Relaxed point defects in Mg2GeO4 (Pnma)

Each is one defect in a periodic cell, named by the atoms that it adds and removes. Nearby atoms may have rearranged, and its site needn't be the most stable one. Unless it was free, the lattice is the bulk crystal's, which may come from another functional.

Sb in place of one Mg atom (Ge16Mg31O64Sb, charge +2, atomic moments summing to 0.9 μB), loosely relaxed in r2SCAN:
112
Lattice="0 -6.0233 -9.8262 0 6.0233 -9.8262 10.2929 -6.0233 0" pbc="T T T"
Ge 1.061 -1.599 -17.442
Mg 5.15 -2.996 -17.187
Ge 9.289 -4.491 -16.825
O 6.09 -1.489 -16.172
O 0.621 1.507 -16.073
O 8.593 -5.918 -16.045
O 8.585 -3.094 -16.013
O 5.781 -4.505 -15.869
O 3.444 -3.113 -15.899
O 3.43 0.127 -15.904
O 0.964 -1.504 -15.726
Ge 4.176 -4.503 -15.051
Mg 7.43 -4.514 -14.668
Mg 0.004 -3.006 -14.738
Mg 2.865 -1.494 -14.746
Mg 0 0.003 -14.723
Ge 6.131 -1.497 -14.426
O 9.345 -4.513 -13.727
O 6.847 -6.141 -13.572
O 6.853 -2.89 -13.57
O 4.531 -1.5 -13.599
O 1.702 -0.119 -13.452
O 9.661 -7.537 -13.401
O 1.685 -2.905 -13.427
O 4.215 -4.511 -13.302
Ge 0.98 -1.498 -12.591
Mg 7.957 -7.467 -12.26
Mg 5.144 -6.019 -12.284
Mg 2.366 -4.491 -12.347
Mg 5.152 -3.006 -12.277
Mg 7.964 -1.567 -12.292
Mg 5.154 -0.005 -12.283
Mg 2.332 1.481 -12.33
Ge 9.326 -4.513 -11.978
O 6.08 -7.521 -11.256
O 6.119 -1.504 -11.266
O 0.587 -4.463 -11.173
O 0.648 1.487 -11.167
O 8.552 -9.121 -11.1
O 8.59 -5.887 -11.116
O 8.649 -3.102 -11.116
O 8.62 0.138 -11.144
O 3.407 -5.893 -10.969
O 3.439 -3.124 -10.991
O 3.448 0.101 -10.995
O 5.772 1.501 -10.959
O 3.448 2.876 -10.997
O 5.769 -4.519 -10.948
O 0.994 4.476 -10.859
O 0.936 -1.496 -10.842
Ge 4.166 -4.505 -10.13
Ge 4.163 1.485 -10.138
Mg 2.947 -7.578 -9.895
Mg 2.841 -1.504 -9.865
Mg 10.234 -8.918 -9.815
Sb 0.012 -6.014 -9.83
Mg 7.46 -4.508 -9.782
Mg 0.007 0.009 -9.823
Mg 7.353 1.568 -9.75
Mg 0.058 2.914 -9.836
Ge 6.137 -7.496 -9.508
Ge 6.136 -1.505 -9.518
O 9.304 -10.485 -8.789
O 9.364 -4.513 -8.806
O 4.529 -7.513 -8.687
O 6.852 -6.113 -8.652
O 6.863 -2.887 -8.657
O 4.533 -1.494 -8.7
O 6.893 -0.117 -8.677
O 6.853 -8.886 -8.648
O 9.652 -7.496 -8.48
O 1.7 -6.162 -8.498
O 1.647 -2.914 -8.532
O 9.717 -1.529 -8.485
O 1.713 -0.128 -8.532
O 1.74 3.1 -8.549
O 4.184 -4.507 -8.381
O 4.221 1.509 -8.39
Ge 0.975 -1.499 -7.67
Mg 5.145 -6.008 -7.363
Mg 2.339 -4.446 -7.353
Mg 5.151 -3.007 -7.369
Mg 5.156 0.006 -7.363
Mg 2.342 1.453 -7.388
Mg 7.968 -7.489 -7.317
Mg 7.935 -1.518 -7.304
Ge 9.321 -4.511 -7.058
O 6.086 -1.501 -6.345
O 8.594 -5.888 -6.196
O 8.621 -3.1 -6.225
O 0.64 1.52 -6.246
O 3.447 -3.123 -6.077
O 3.454 0.128 -6.075
O 5.769 -4.512 -6.046
O 0.955 -1.5 -5.921
Ge 4.169 -4.515 -5.219
Mg 2.87 -1.499 -4.979
Mg 7.435 -4.521 -4.9
Mg 0.004 -3.007 -4.911
Mg 0.006 0.008 -4.926
Ge 6.123 -1.511 -4.596
O 9.335 -4.508 -3.923
O 4.519 -1.507 -3.778
O 6.872 -6.14 -3.742
O 6.856 -2.9 -3.748
O 9.677 -7.522 -3.58
O 1.717 -2.914 -3.633
O 1.703 -0.092 -3.602
O 4.209 -4.524 -3.474
Ge 1.006 -1.517 -2.822
Mg 5.151 -3.016 -2.46
Ge 9.239 -4.421 -2.207

Sb in place of one Mg atom (Ge40Mg79O160Sb, charge +1), loosely relaxed in r2SCAN:
280
Lattice="-10.2929 -6.0233 9.8262 10.2929 -6.0233 9.8262 0 6.0233 14.7394" pbc="T T T"
O 0.945 -1.481 3.882
Mg 2.848 -1.535 4.911
Mg -0.077 -0.025 4.938
O -3.442 -2.895 6.064
O 1.704 -2.89 6.203
O -0.633 -1.516 6.24
O 1.686 -0.112 6.191
Ge 0.979 -1.503 7.056
Mg -5.133 -3.006 7.346
Mg 5.157 -3.018 7.372
Mg -2.315 -1.514 7.41
Ge -0.964 -4.519 7.677
Ge -0.991 1.505 7.69
O -4.203 -1.506 8.386
O 0.641 -4.516 8.496
O -1.687 -3.128 8.525
O -1.703 0.108 8.532
O 0.625 1.505 8.49
O -4.464 -4.518 8.642
O 5.771 -4.521 8.693
O -6.823 -3.128 8.684
O 3.451 -3.124 8.661
O 3.449 0.113 8.662
O 0.951 -1.502 8.803
Ge -6.048 -4.519 9.474
Ge 4.163 -4.518 9.512
Mg 7.44 -4.52 9.842
Mg 0.011 -3.011 9.822
Mg 2.839 -1.507 9.786
Mg 0.005 -0.001 9.824
Mg 0.002 3.01 9.823
Mg -2.803 -4.518 9.852
Ge -4.158 -1.495 10.134
O -0.929 -4.518 10.84
O -0.945 1.504 10.835
O -3.406 -6.154 10.972
O 6.851 -6.138 10.982
O -3.409 -2.881 10.972
O 6.854 -2.902 10.988
O -5.762 -1.518 10.966
O 4.521 -1.511 10.953
O -3.446 -0.103 10.987
O -8.63 -6.253 11.075
O 1.711 -6.141 11.119
O 1.708 -2.897 11.115
O -0.616 -1.503 11.148
O 1.709 -0.115 11.115
O -5.909 -4.518 11.228
O 4.205 -4.518 11.262
Ge 0.99 -1.506 11.966
Mg 2.316 -4.518 12.238
Mg 2.316 1.5 12.242
Mg -2.283 -7.542 12.318
Mg -5.028 -6.034 12.287
Mg 5.14 -6.024 12.281
Sb -8.025 -4.518 12.254
Mg -5.032 -3 12.289
Mg 5.141 -3.012 12.285
Mg -2.286 -1.498 12.316
Mg -5.139 0.003 12.287
Mg 5.137 -0.002 12.278
Ge -0.961 -4.519 12.589
Ge 9.165 -4.518 12.595
Ge -0.978 1.499 12.583
O -4.166 -7.546 13.308
O 6.08 -7.534 13.297
O -4.169 -1.49 13.309
O 6.081 -1.5 13.302
O -1.68 -5.912 13.439
O 8.528 -5.93 13.449
O 0.644 -4.521 13.409
O -1.681 -3.127 13.437
O -1.696 0.113 13.44
O 0.63 1.495 13.399
O -1.698 2.892 13.432
O -9.804 -4.516 13.462
O 8.528 -3.106 13.451
O 3.445 -5.911 13.577
O -4.432 -4.517 13.6
O 5.768 -4.519 13.612
O 3.445 -3.125 13.576
O 3.448 0.111 13.577
O 0.956 -7.535 13.719
O -6.71 -5.942 13.655
O -6.713 -3.093 13.656
O 0.953 -1.507 13.715
O 0.945 4.502 13.715
Ge 4.158 -4.517 14.426
Ge 4.177 1.496 14.426
Ge -5.99 -4.517 14.478
Mg 2.838 -7.531 14.7
Mg 0.017 -6.025 14.732
Mg 0.018 -3.014 14.73
Mg -7.445 -1.475 14.741
Mg 2.835 -1.506 14.701
Mg 0.003 -0.008 14.734
Mg -0.007 2.981 14.705
Mg -2.78 -4.518 14.787
Mg 7.406 -4.513 14.821
Mg -2.833 1.504 14.773
Ge 6.122 -7.528 15.046
Ge -4.155 -7.536 15.058
Ge -4.155 -1.5 15.06
Ge 6.117 -1.498 15.052
O -0.927 -4.517 15.754
O 9.308 -4.518 15.765
O -0.945 1.498 15.753
O -3.433 -8.925 15.906
O -5.759 -7.536 15.884
O 4.517 -7.529 15.868
O -3.443 -6.134 15.898
O 6.84 -6.143 15.907
O -3.443 -2.903 15.897
O 6.836 -2.886 15.908
O -5.759 -1.499 15.886
O 4.513 -1.498 15.871
O -3.435 -0.11 15.907
O -3.454 3.124 15.898
O 1.702 -8.925 16.048
O 1.709 -6.136 16.033
O -8.609 -2.901 16.021
O 1.706 -2.901 16.031
O 1.701 -0.123 16.032
O 1.686 3.065 16.019
O -0.624 -7.529 16.061
O -0.625 -1.514 16.061
O -0.662 4.481 16.053
O -6.063 -4.518 16.212
O 4.204 -4.515 16.176
O 4.206 1.508 16.176
Ge 0.981 -7.524 16.879
Ge 0.98 -1.513 16.88
Ge 0.923 4.407 16.882
Mg -2.305 -7.524 17.227
Mg -5.129 -6.032 17.218
Mg 5.145 -6.02 17.196
Mg -7.983 -4.519 17.156
Mg 2.317 -4.514 17.158
Mg -5.128 -3.005 17.218
Mg 5.139 -3.003 17.197
Mg -2.301 -1.502 17.232
Mg 7.972 -1.498 17.24
Mg -5.134 0.005 17.204
Mg 5.151 0.004 17.196
Mg 2.323 1.47 17.162
Mg -2.347 4.484 17.226
Ge -0.975 -10.541 17.503
Ge -0.975 -4.505 17.502
Ge -0.975 1.499 17.502
O -4.186 -7.536 18.218
O -4.186 -1.503 18.216
O 6.09 -1.5 18.215
O -1.695 -5.901 18.347
O 0.632 -4.504 18.32
O 0.633 1.516 18.32
O 0.62 -10.542 18.35
O -1.704 -9.152 18.354
O -1.699 -3.121 18.355
O 8.592 -3.12 18.359
O -1.693 0.113 18.356
O -1.687 2.898 18.351
O 3.453 -5.9 18.493
O -4.512 -4.519 18.536
O 5.778 -4.512 18.519
O -6.845 -3.128 18.49
O 3.448 -3.119 18.492
O -6.841 0.11 18.494
O 3.451 0.116 18.49
O -4.516 1.509 18.526
O 5.779 1.508 18.522
O 3.448 2.898 18.493
O 0.944 -7.516 18.63
O -9.343 -1.51 18.635
O 0.949 -1.501 18.63
Ge -6.126 -4.52 19.341
Ge 4.175 -4.506 19.342
Ge -6.124 1.503 19.343
Ge 4.174 1.507 19.34
Mg -0.053 -8.998 19.629
Mg 2.852 -7.498 19.598
Mg -0.006 -5.993 19.622
Mg -7.45 -1.51 19.616
Mg 2.835 -1.501 19.615
Mg 0.004 0.002 19.649
Mg -2.831 -4.517 19.692
Mg 7.456 -4.51 19.69
Mg 0.003 -3.002 19.652
Mg -2.83 1.503 19.688
Mg 0.004 3.003 19.658
Ge -4.165 -7.534 19.967
Ge -4.155 -1.511 19.964
Ge 6.123 -1.501 19.963
O -0.933 -10.542 20.686
O -0.944 -4.509 20.67
O -0.94 1.506 20.667
O -3.448 -6.14 20.816
O -3.437 -2.9 20.816
O 6.845 -2.894 20.811
O -5.764 -1.511 20.778
O 4.517 -1.505 20.782
O -3.436 -0.117 20.809
O 6.848 -0.113 20.812
O 1.663 -8.807 20.905
O 1.685 -6.078 20.936
O -8.589 -2.904 20.942
O 1.704 -2.885 20.946
O 1.701 -0.105 20.943
O -0.662 -7.495 20.969
O -0.624 -1.501 20.976
O 9.666 -1.507 20.975
O -8.59 -0.117 20.958
O -6.092 -4.519 21.09
O 4.205 -4.517 21.091
O -6.094 1.503 21.095
O 4.203 1.508 21.089
Ge 0.922 -7.42 21.799
Ge -9.314 -1.517 21.791
Ge 0.981 -1.495 21.795
Mg -2.345 -7.496 22.146
Mg 2.323 -4.48 22.078
Mg -5.136 -3.019 22.105
Mg 5.152 -3.01 22.108
Mg -2.302 -1.502 22.145
Mg 7.978 -1.512 22.134
Mg -5.129 -0.01 22.085
Mg 5.145 -0.001 22.106
Mg 2.318 1.508 22.07
Ge -0.975 -4.507 22.42
O -4.195 -1.509 23.123
O 6.095 -1.504 23.125
O 0.633 -4.524 23.238
O -1.685 -5.908 23.268
O -1.693 -3.121 23.273
O -1.684 0.114 23.266
O 8.587 0.115 23.264
O 3.446 -5.908 23.408
O -4.511 -4.524 23.432
O 5.778 -4.517 23.436
O -6.836 -3.133 23.403
O 3.453 -3.125 23.404
O -6.823 0.115 23.421
O 3.447 0.113 23.401
O 0.944 -7.553 23.539
O 0.953 -1.508 23.544
Ge 4.173 -4.517 24.255
Mg -7.439 -1.538 24.508
Mg 2.837 -1.505 24.525
Mg 10.239 -0.04 24.54
Mg -0.076 -9.01 24.595
Mg 0.005 -6.013 24.576
Mg -2.829 -4.519 24.603
Mg 0.008 -3.009 24.567
Mg 0.013 -0.001 24.563
Ge -4.154 -1.516 24.871
Ge 6.121 -1.505 24.873
O -0.939 -4.516 25.585
O -3.445 -6.134 25.724
O -3.443 -2.907 25.725
O -5.759 -1.491 25.702
O 4.517 -1.503 25.693
O -0.634 -7.518 25.898
O 1.704 -6.147 25.861
O 1.709 -2.904 25.859
O -0.613 -1.509 25.891
O 4.202 -4.522 26.004
Ge 0.977 -7.534 26.714
Ge 0.993 -1.51 26.709
Mg 2.317 -4.521 26.988
Mg -5.137 -3.013 27.023
Mg 5.135 -3.013 27.021
Ge -0.969 -4.521 27.335
O -1.696 -5.909 28.184
O 0.637 -4.525 28.153
O -1.688 -3.131 28.184
O 3.445 -3.13 28.321
Mg 0.005 -6.026 29.477
Mg -2.83 -4.52 29.513
Mg 0.009 -3.014 29.476
O -0.937 -4.519 30.497
Mg 2.31 -4.522 31.909

Sb in place of one Mg atom (Ge16Mg31O64Sb, charge +3), loosely relaxed in HSE06:
112
Lattice="0 -6.0233 -9.8262 0 6.0233 -9.8262 10.2929 -6.0233 0" pbc="T T T"
Ge 0.95 -1.553 -17.475
Mg 5.152 -3.017 -17.202
Ge 9.241 -4.52 -16.905
O 6.093 -1.497 -16.177
O 0.671 1.501 -16.097
O 8.641 -5.916 -16.035
O 8.643 -3.124 -16.035
O 3.337 0.221 -15.952
O 5.783 -4.52 -15.868
O 3.456 -3.131 -15.895
O 0.954 -1.481 -15.748
Ge 4.182 -4.519 -15.055
Mg 10.241 -6.071 -14.672
Mg 7.433 -4.52 -14.663
Mg 10.243 -2.97 -14.672
Mg 2.801 -1.602 -14.713
Ge 6.134 -1.502 -14.432
O 9.348 -4.52 -13.724
O 4.515 -1.469 -13.654
O 6.838 -6.151 -13.585
O 6.838 -2.888 -13.585
O 9.667 -7.556 -13.383
O 1.693 -2.898 -13.433
O 1.689 -0.135 -13.435
O 4.199 -4.519 -13.305
Ge 0.976 -1.518 -12.574
Mg 5.142 -6.035 -12.3
Mg 2.278 -4.52 -12.336
Mg 5.142 -3.004 -12.301
Mg 5.172 -0.004 -12.28
Mg 2.296 1.503 -12.314
Mg 7.973 -7.527 -12.245
Mg 7.973 -1.513 -12.245
Ge 9.323 -4.52 -11.972
O 6.085 -7.523 -11.269
O 6.085 -1.516 -11.269
O 0.594 -4.52 -11.157
O 0.631 1.503 -11.16
O 8.565 -9.16 -11.137
O 8.606 -5.909 -11.133
O 8.606 -3.131 -11.133
O 8.565 0.12 -11.137
O 3.416 -5.918 -10.97
O 3.417 -3.119 -10.97
O 3.462 0.131 -11.01
O 5.777 1.504 -10.969
O 3.463 2.877 -11.01
O 5.752 -4.52 -10.922
O 0.966 -1.533 -10.822
O 0.967 4.539 -10.822
Ge 4.139 -4.518 -10.194
Ge 4.185 1.504 -10.151
Mg 10.209 -9.028 -9.885
Mg 2.887 -7.602 -9.92
Mg 2.886 -1.437 -9.92
Mg 0.009 0 -9.851
Mg 10.209 -0.013 -9.885
Mg 0.009 3.006 -9.851
Mg 7.49 -4.52 -9.813
Mg 7.433 1.503 -9.816
Ge 6.138 -7.533 -9.529
Ge 6.137 -1.508 -9.529
O 9.366 -10.544 -8.802
O 9.385 -4.52 -8.809
O 6.858 -8.91 -8.673
O 4.532 -7.496 -8.707
O 6.853 -6.133 -8.688
O 6.852 -2.908 -8.687
O 4.532 -1.542 -8.707
O 6.857 -0.131 -8.674
O 9.697 -7.567 -8.506
O 9.697 -1.474 -8.506
O 1.748 -0.184 -8.533
O 1.749 3.189 -8.533
O 1.69 -6.033 -8.394
O 4.075 -4.521 -8.378
O 1.689 -3.01 -8.398
O 4.202 1.503 -8.407
Ge 0.951 -1.469 -7.65
Mg 5.254 -6.047 -7.413
Mg 5.25 -2.991 -7.411
Mg 5.153 0.001 -7.377
Mg 2.345 1.502 -7.398
Mg 7.983 -7.525 -7.343
Sb 2.323 -4.516 -7.328
Mg 7.982 -1.515 -7.344
Ge 9.333 -4.52 -7.066
O 6.093 -1.519 -6.351
O 0.644 1.503 -6.263
O 8.61 -5.912 -6.233
O 8.611 -3.128 -6.233
O 5.748 -4.52 -6.082
O 3.34 -3.237 -6.125
O 3.456 0.115 -6.069
O 0.955 -1.536 -5.922
Ge 4.236 -4.519 -5.178
Mg 10.29 -6.014 -4.901
Mg 7.497 -4.52 -4.877
Mg 10.29 -3.027 -4.901
Mg 2.8 -1.413 -4.886
Ge 6.134 -1.514 -4.605
O 9.347 -4.52 -3.898
O 6.833 -6.122 -3.783
O 6.832 -2.918 -3.783
O 4.515 -1.545 -3.827
O 9.668 -7.509 -3.556
O 1.689 -2.883 -3.608
O 1.693 -0.119 -3.607
O 4.191 -4.52 -3.476
Ge 0.977 -1.499 -2.747
Mg 5.171 -3.011 -2.454
Ge 9.288 -4.52 -2.158

Sb in place of one Mg atom (Ge16Mg31O64Sb, charge +2, atomic moments summing to 0.9 μB), loosely relaxed in HSE06:
112
Lattice="0 -6.0233 -9.8262 0 6.0233 -9.8262 10.2929 -6.0233 0" pbc="T T T"
Ge 0.937 -1.578 -17.493
Mg 5.148 -3.016 -17.196
Ge 9.215 -4.52 -16.895
O 6.097 -1.503 -16.175
O 0.586 1.503 -16.061
O 8.586 -5.918 -16.038
O 8.587 -3.121 -16.037
O 5.769 -4.52 -15.862
O 3.445 -3.133 -15.896
O 3.442 0.161 -15.897
O 0.949 -1.486 -15.761
Ge 4.168 -4.52 -15.051
Mg 10.232 -6.057 -14.7
Mg 7.418 -4.52 -14.662
Mg 10.232 -2.983 -14.7
Mg 2.823 -1.561 -14.734
Ge 6.131 -1.501 -14.431
O 9.326 -4.52 -13.728
O 6.843 -6.157 -13.581
O 6.843 -2.883 -13.581
O 4.524 -1.486 -13.631
O 9.667 -7.547 -13.397
O 1.701 -2.891 -13.436
O 1.684 -0.125 -13.447
O 4.196 -4.52 -13.305
Ge 0.977 -1.51 -12.585
Mg 5.148 -6.036 -12.302
Mg 2.292 -4.521 -12.323
Mg 5.149 -3.004 -12.302
Mg 5.163 -0.004 -12.271
Mg 2.3 1.503 -12.321
Mg 7.978 -7.53 -12.244
Mg 7.978 -1.509 -12.244
Ge 9.309 -4.52 -11.981
O 6.092 -7.53 -11.266
O 6.092 -1.51 -11.265
O 0.62 1.503 -11.174
O 8.58 -9.16 -11.13
O 8.6 -5.907 -11.135
O 0.605 -4.52 -11.146
O 8.6 -3.132 -11.134
O 8.58 0.121 -11.13
O 3.444 -5.91 -10.971
O 5.785 -4.52 -10.971
O 3.445 -3.13 -10.97
O 3.454 0.122 -10.995
O 5.768 1.503 -10.953
O 3.454 2.885 -10.995
O 0.957 -1.517 -10.838
O 0.957 4.524 -10.838
Ge 4.193 -4.521 -10.187
Ge 4.17 1.503 -10.143
Mg 10.231 -9.016 -9.862
Mg 2.865 -7.575 -9.895
Mg 2.865 -1.465 -9.895
Mg -0.001 0.008 -9.858
Mg 10.231 -0.024 -9.861
Mg 0 2.998 -9.858
Mg 7.477 -4.52 -9.807
Mg 7.437 1.503 -9.811
Ge 6.132 -7.538 -9.525
Ge 6.133 -1.503 -9.525
O 9.362 -10.543 -8.796
O 9.364 -4.52 -8.812
O 6.852 -8.917 -8.67
O 4.532 -7.513 -8.7
O 6.855 -6.144 -8.685
O 6.855 -2.896 -8.684
O 4.532 -1.527 -8.699
O 6.852 -0.123 -8.671
O 9.667 -7.529 -8.507
O 1.679 -6.145 -8.487
O 1.679 -2.896 -8.487
O 9.667 -1.512 -8.507
O 1.713 -0.128 -8.538
O 1.713 3.134 -8.539
O 4.216 -4.52 -8.405
O 4.2 1.503 -8.398
Ge 0.936 -1.439 -7.667
Mg 5.243 -6.038 -7.394
Sb 2.293 -4.521 -7.364
Mg 5.242 -3.002 -7.393
Mg 5.148 0 -7.37
Mg 2.332 1.503 -7.404
Mg 7.975 -7.518 -7.341
Mg 7.975 -1.521 -7.341
Ge 9.324 -4.52 -7.069
O 6.097 -1.513 -6.349
O 0.634 1.504 -6.257
O 8.614 -5.91 -6.224
O 8.614 -3.13 -6.224
O 5.795 -4.52 -6.064
O 3.443 -3.177 -6.07
O 3.445 0.116 -6.07
O 0.949 -1.531 -5.935
Ge 4.262 -4.52 -5.178
Mg 7.497 -4.52 -4.871
Mg 2.823 -1.455 -4.908
Mg 0.005 0.007 -4.902
Mg 0.006 3 -4.902
Ge 6.131 -1.515 -4.605
O 9.355 -4.52 -3.893
O 6.836 -6.128 -3.772
O 6.836 -2.912 -3.772
O 4.524 -1.531 -3.805
O 9.667 -7.516 -3.571
O 1.684 -2.893 -3.621
O 1.701 -0.127 -3.61
O 4.207 -4.52 -3.463
Ge 0.977 -1.509 -2.759
Mg 5.163 -3.013 -2.445
Ge 9.304 -4.519 -2.152

Sb in place of one Mg atom (Ge16Mg31O64Sb, charge +1), loosely relaxed in HSE06:
112
Lattice="0 -6.0233 -9.8262 0 6.0233 -9.8262 10.2929 -6.0233 0" pbc="T T T"
Ge 0.933 -1.591 -17.516
Mg 5.146 -3.005 -17.191
Ge 9.189 -4.513 -16.886
O 6.109 -1.507 -16.17
O 8.544 -5.917 -16.042
O 8.54 -3.111 -16.04
O 0.507 1.513 -16.031
O 5.759 -4.511 -15.857
O 3.442 -3.122 -15.893
O 0.952 -1.477 -15.779
O 3.581 0.098 -15.822
Ge 4.158 -4.51 -15.048
Mg 10.22 -6.042 -14.726
Mg 7.412 -4.508 -14.666
Mg 0.019 -3.014 -14.734
Mg 10.222 -2.985 -14.724
Mg 2.848 -1.52 -14.745
Ge 6.127 -1.493 -14.426
O 9.309 -4.512 -13.726
O 6.85 -6.145 -13.578
O 6.852 -2.872 -13.577
O 4.534 -1.503 -13.6
O 1.685 -0.112 -13.461
O 9.667 -7.535 -13.413
O 1.702 -2.883 -13.435
O 4.197 -4.511 -13.304
Ge 0.976 -1.493 -12.601
Mg 5.163 -6.023 -12.3
Mg 2.309 -4.514 -12.309
Mg 5.161 -2.998 -12.299
Mg 5.159 0.003 -12.265
Mg 2.309 1.51 -12.335
Mg 7.98 -7.525 -12.248
Mg 7.981 -1.505 -12.247
Ge 9.301 -4.514 -11.983
O 6.101 -7.525 -11.258
O 6.101 -1.497 -11.258
O 0.617 1.51 -11.187
O 8.587 -9.154 -11.132
O 8.6 -5.904 -11.135
O 0.617 -4.514 -11.14
O 8.599 -3.126 -11.134
O 8.591 0.125 -11.132
O 3.47 -5.894 -10.97
O 5.818 -4.511 -11.005
O 3.471 -3.126 -10.969
O 3.448 0.129 -10.984
O 3.449 2.9 -10.984
O 0.946 -1.493 -10.858
O 5.765 1.512 -10.945
O 0.946 4.513 -10.859
Ge 4.24 -4.51 -10.18
Ge 4.164 1.514 -10.136
Mg 10.243 -8.999 -9.854
Mg 2.852 -7.541 -9.885
Mg 10.289 -6 -9.861
Mg 10.291 -3.027 -9.861
Mg 2.852 -1.477 -9.884
Mg 7.471 -4.51 -9.795
Mg 10.243 -0.03 -9.85
Mg 7.442 1.513 -9.812
Ge 6.132 -7.535 -9.517
Ge 6.132 -1.487 -9.517
O 9.363 -10.536 -8.792
O 9.349 -4.513 -8.81
O 6.849 -8.921 -8.671
O 4.534 -7.515 -8.695
O 6.871 -6.152 -8.68
O 6.87 -2.871 -8.68
O 4.534 -1.505 -8.694
O 6.851 -0.101 -8.671
O 1.671 -6.229 -8.571
O 1.67 -2.796 -8.57
O 9.646 -7.504 -8.51
O 9.646 -1.526 -8.51
O 1.681 -0.069 -8.542
O 1.681 3.086 -8.54
O 4.362 -4.511 -8.432
O 4.201 1.512 -8.392
Ge 0.931 -1.411 -7.688
Mg 5.245 -6.023 -7.37
Sb 2.269 -4.512 -7.395
Mg 5.242 -2.995 -7.368
Mg 5.151 0.01 -7.365
Mg 2.329 1.508 -7.402
Mg 7.971 -7.505 -7.339
Mg 7.972 -1.52 -7.339
Ge 9.328 -4.513 -7.066
O 6.11 -1.49 -6.343
O 8.625 -5.903 -6.218
O 8.626 -3.122 -6.218
O 0.637 1.511 -6.248
O 5.853 -4.51 -6.053
O 3.44 0.126 -6.068
O 3.577 -3.097 -6
O 0.951 -1.523 -5.951
Ge 4.301 -4.509 -5.177
Mg 7.505 -4.51 -4.862
Mg 2.849 -1.478 -4.919
Mg 0.017 0.012 -4.909
Ge 6.129 -1.503 -4.6
O 9.365 -4.512 -3.888
O 6.838 -6.123 -3.764
O 6.842 -2.895 -3.763
O 4.534 -1.495 -3.774
O 9.667 -7.513 -3.587
O 1.684 -2.892 -3.635
O 1.702 -0.121 -3.61
O 4.226 -4.511 -3.449
Ge 0.977 -1.511 -2.775
Mg 5.157 -3 -2.439
Ge 9.319 -4.513 -2.146

P in place of one Ge atom (Ge15Mg32O64P, charge -1), loosely relaxed in r2SCAN:
112
Lattice="0 -6.0233 -9.8262 0 6.0233 -9.8262 10.2929 -6.0233 0" pbc="T T T"
Ge 0.995 -1.522 -17.498
Mg 5.168 -2.987 -17.199
Ge 9.302 -4.512 -16.892
O 6.122 -1.485 -16.176
O 0.621 1.525 -16.084
O 8.601 -5.918 -16.032
O 8.547 -3.162 -16.011
O 5.777 -4.5 -15.877
O 3.484 -3.05 -15.892
O 0.974 -1.493 -15.748
O 3.593 0.191 -15.707
Ge 4.175 -4.456 -15.044
Mg 0.007 0.015 -14.755
Mg 10.284 -9.026 -14.744
Mg 7.461 -4.536 -14.705
Mg 2.86 -1.482 -14.724
Ge 6.145 -1.53 -14.426
O 9.359 -4.532 -13.697
O 6.81 -6.15 -13.59
O 6.869 -2.924 -13.578
O 4.55 -1.568 -13.581
O 1.695 -0.115 -13.454
O 9.648 -7.52 -13.437
O 1.689 -2.891 -13.445
O 4.208 -4.521 -13.294
Ge 0.953 -1.498 -12.607
Mg 7.966 -7.535 -12.256
Mg 5.115 -6.047 -12.282
Mg 2.307 -4.507 -12.316
Mg 5.188 -3.049 -12.272
Mg 5.189 -0.059 -12.282
Mg 2.311 1.49 -12.337
Mg 8.004 -1.532 -12.234
Ge 9.341 -4.561 -11.941
O 6.072 -7.542 -11.26
O 6.147 -1.539 -11.273
O 0.617 -4.527 -11.17
O 8.572 -9.16 -11.134
O 8.594 -5.941 -11.105
O 8.612 -3.159 -11.105
O 8.592 0.103 -11.114
O 0.651 1.478 -11.124
O 3.439 -5.912 -10.97
O 3.487 -3.138 -11.016
O 3.449 0.111 -11.048
O 5.781 1.472 -10.971
O 3.465 2.871 -11.024
O 5.777 -4.554 -10.936
O 0.924 -1.49 -10.872
O 0.964 4.513 -10.832
Ge 4.171 1.475 -10.156
Ge 4.166 -4.521 -10.12
Mg 2.852 -7.546 -9.856
Mg 2.817 -1.528 -9.927
Mg 10.24 -9 -9.81
Mg 0.03 -6.009 -9.815
Mg 7.469 -4.515 -9.778
Mg 7.458 1.5 -9.791
Mg 0.015 2.999 -9.824
Mg 0.064 -0.061 -9.695
Ge 6.137 -7.508 -9.505
Ge 6.165 -1.508 -9.522
O 9.317 -10.563 -8.813
O 9.364 -4.526 -8.797
O 1.631 -3.05 -8.799
O 4.536 -1.431 -8.806
O 6.858 -8.911 -8.678
O 4.532 -7.499 -8.681
O 6.871 -6.126 -8.653
O 6.872 -0.116 -8.655
O 6.833 -2.904 -8.649
O 1.736 -6.151 -8.495
O 9.682 -1.516 -8.49
O 1.805 -0.205 -8.527
O 1.712 3.106 -8.526
O 9.819 -7.574 -8.398
O 4.206 -4.522 -8.363
O 4.211 1.536 -8.408
Ge 1.33 -1.701 -7.592
Mg 2.289 -4.417 -7.457
Mg 4.858 -2.874 -7.356
Mg 5.109 0.021 -7.385
Mg 2.3 1.449 -7.413
Mg 8.099 -7.527 -7.334
Mg 5.182 -5.975 -7.317
Mg 7.962 -1.505 -7.334
Ge 9.296 -4.505 -7.049
O 2.934 -2.419 -6.805
O 6.024 -1.497 -6.366
O 8.505 -5.847 -6.193
O 8.575 -3.103 -6.205
O 0.609 1.531 -6.238
O 3.418 0.21 -6.062
O 5.579 -4.429 -5.906
O 0.774 -1.463 -5.9
P 4.103 -4.47 -5.16
Mg 2.777 -1.505 -5.036
Mg 10.262 -9.014 -4.908
Mg 10.254 -6.017 -4.911
Mg 7.416 -4.512 -4.862
Ge 6.08 -1.516 -4.616
O 9.324 -4.505 -3.897
O 6.879 -6.17 -3.751
O 6.841 -2.882 -3.752
O 4.476 -1.538 -3.801
O 4.333 -4.669 -3.586
O 1.702 -2.901 -3.609
O 1.691 -0.1 -3.606
O 9.663 -7.528 -3.545
Ge 0.992 -1.501 -2.763
Mg 5.153 -3.052 -2.485
Ge 9.308 -4.531 -2.146
